Relaxed structures: In0.1875Al0.125Ga0.6875As/Al0.8125Ga0.1875As0.8125Sb0.1875 on GaAs(001)

Each layer is strained to the substrate's lattice, and an alloy is one quasirandom cell.

A superlattice of the two layers (Al22As43Ga21In5Sb5), relaxed in r2SCAN:
96
Lattice="7.9917 0 0 0 7.9917 0 0 0 34.9939" pbc="T T T"
Ga 0.001 3.986 0.654
In 7.959 7.991 0.723
In 4.03 0.094 0.843
Ga 3.994 3.914 0.791
As 1.952 3.971 2.159
As 6.039 3.969 2.16
As 1.963 0.012 2.369
As 6.032 0.012 2.428
Ga 1.945 2.047 3.69
Ga 6.046 2.061 3.709
Ga 1.973 5.935 3.653
Ga 6.019 5.919 3.671
As 3.992 2.104 5.028
As 3.992 5.885 5.024
As 0.003 5.974 5.127
As 0.004 2.009 5.177
Ga 3.994 3.995 6.532
In 3.994 7.989 6.543
Ga 0.004 4.005 6.564
Al 0 7.975 6.577
As 2.006 3.989 7.951
As 5.988 3.997 7.951
As 1.908 7.985 8.092
As 6.08 7.987 8.089
Al 1.984 2.044 9.425
Ga 6.007 2.049 9.431
Ga 1.988 5.931 9.424
Ga 6.005 5.94 9.431
As 0.006 2.116 10.846
As 3.99 2.097 10.814
As 0.004 5.879 10.847
As 3.993 5.897 10.816
In 0.019 0.001 12.338
In 3.979 -0.001 12.33
Ga 3.999 3.999 12.345
Ga 7.989 3.998 12.385
As 2.01 4.001 13.802
As 5.982 4.003 13.803
As 5.99 7.989 13.919
As 2.004 7.99 13.982
Ga 5.98 2.01 15.25
Ga 2.012 2.045 15.292
Ga 2.002 5.95 15.307
Ga 5.991 5.986 15.269
As 4.016 2.009 16.712
As 7.972 2.009 16.659
As 4.015 5.991 16.718
As 7.975 5.988 16.706
Al 0.005 0.028 18.099
Al 3.992 0.004 18.142
Al 4.103 4 18.117
Al 7.893 3.974 18.076
As 6.014 0.032 19.529
As 1.977 0.038 19.567
Sb 1.983 3.976 19.607
As 6.018 3.975 19.617
Al 6.003 1.962 21.041
Ga 6.063 6.038 20.952
Al 1.876 6.11 21.054
Al 1.995 1.9 21.161
As 4.038 1.942 22.523
As 7.955 1.96 22.531
Sb 4.013 6.024 22.517
As 7.939 6.039 22.523
Al 7.895 4.002 23.893
Al 7.97 0.004 24.007
Al 4.109 3.888 23.982
Al 4.01 0.084 24.098
As 1.974 0.024 25.465
As 6.015 0.023 25.459
Sb 1.983 3.985 25.465
As 6.025 3.981 25.474
Al 6.011 1.975 26.896
Ga 5.997 6.028 26.871
Al 1.983 1.899 27.011
Ga 1.999 6.089 26.97
As 4.034 6.044 28.349
As 4.037 1.948 28.352
As 7.951 1.944 28.36
As 7.958 6.042 28.354
Al 4.097 3.998 29.687
Al 7.901 3.984 29.676
Al 7.96 0.011 29.846
Al 4.029 -0.001 29.853
Sb 1.995 3.986 31.195
As 6.008 3.967 31.194
As 1.989 0.035 31.254
As 6.003 0.013 31.308
Ga 6.057 5.945 32.636
Al 5.991 2.032 32.717
Al 1.893 6.079 32.7
Al 2.008 1.941 32.796
As 7.975 2.063 34.149
As 4.02 2.074 34.18
Sb 4 5.933 34.192
As 7.962 5.922 34.153
